Relaxed crystal structures

YSc2 (P6/mmm), relaxed in r2SCAN:
{"group": "P6/mmm", "cell": {"a": 5.359, "c": 3.358}, "sites": [["Y", "1a", 0, 0, 0], ["Sc", "2d", "1/3", "2/3", 0.5]]}

YZr2 (P6/mmm), relaxed in r2SCAN:
{"group": "P6/mmm", "cell": {"a": 5.157, "c": 3.347}, "sites": [["Y", "1a", 0, 0, 0], ["Zr", "2d", "1/3", "2/3", 0.5]]}

YBe2 (P6/mmm), relaxed in r2SCAN:
{"group": "P6/mmm", "cell": {"a": 4.037, "c": 3.58}, "sites": [["Y", "1a", 0, 0, 0], ["Be", "2d", "1/3", "2/3", 0.5]]}

YCu2 (P6/mmm), relaxed in r2SCAN:
{"group": "P6/mmm", "cell": {"a": 4.193, "c": 3.585}, "sites": [["Y", "1a", 0, 0, 0], ["Cu", "2d", "1/3", "2/3", 0.5]]}

YNi2 (P6/mmm), relaxed in r2SCAN:
{"group": "P6/mmm", "cell": {"a": 3.94, "c": 3.81}, "sites": [["Y", "1a", 0, 0, 0], ["Ni", "2d", "1/3", "2/3", 0.5]]}

Ce2Y (P6/mmm), relaxed in r2SCAN:
{"group": "P6/mmm", "cell": {"a": 5.556, "c": 3.545}, "sites": [["Y", "1a", 0, 0, 0], ["Ce", "2d", "1/3", "2/3", 0.5]]}

YTh2 (P6/mmm), relaxed in r2SCAN:
{"group": "P6/mmm", "cell": {"a": 5.713, "c": 3.518}, "sites": [["Y", "1a", 0, 0, 0], ["Th", "2d", "1/3", "2/3", 0.5]]}

YPu2 (P6/mmm), relaxed in r2SCAN:
{"group": "P6/mmm", "cell": {"a": 5.309, "c": 3.603}, "sites": [["Y", "1a", 0, 0, 0], ["Pu", "2d", "1/3", "2/3", 0.5]]}

YNp2 (Cmmm), relaxed in r2SCAN:
{"group": "Cmmm", "cell": {"a": 4.934, "b": 10.038, "c": 3.391}, "sites": [["Y", "2a", 0, 0, 0], ["Np", "4j", 0, 0.3167, 0.5]]}

YSi2 (P6/mmm), relaxed in LDA:
{"group": "P6/mmm", "cell": {"a": 4.034, "c": 3.862}, "sites": [["Y", "1a", 0, 0, 0], ["Si", "2d", "1/3", "2/3", 0.5]]}

YHf2 (P6/mmm), relaxed in r2SCAN:
{"group": "P6/mmm", "cell": {"a": 5.117, "c": 3.3}, "sites": [["Y", "1a", 0, 0, 0], ["Hf", "2d", "1/3", "2/3", 0.5]]}

YNi2 (P6/mmm), relaxed in LDA:
{"group": "P6/mmm", "cell": {"a": 3.888, "c": 3.672}, "sites": [["Y", "1a", 0, 0, 0], ["Ni", "2d", "1/3", "2/3", 0.5]]}
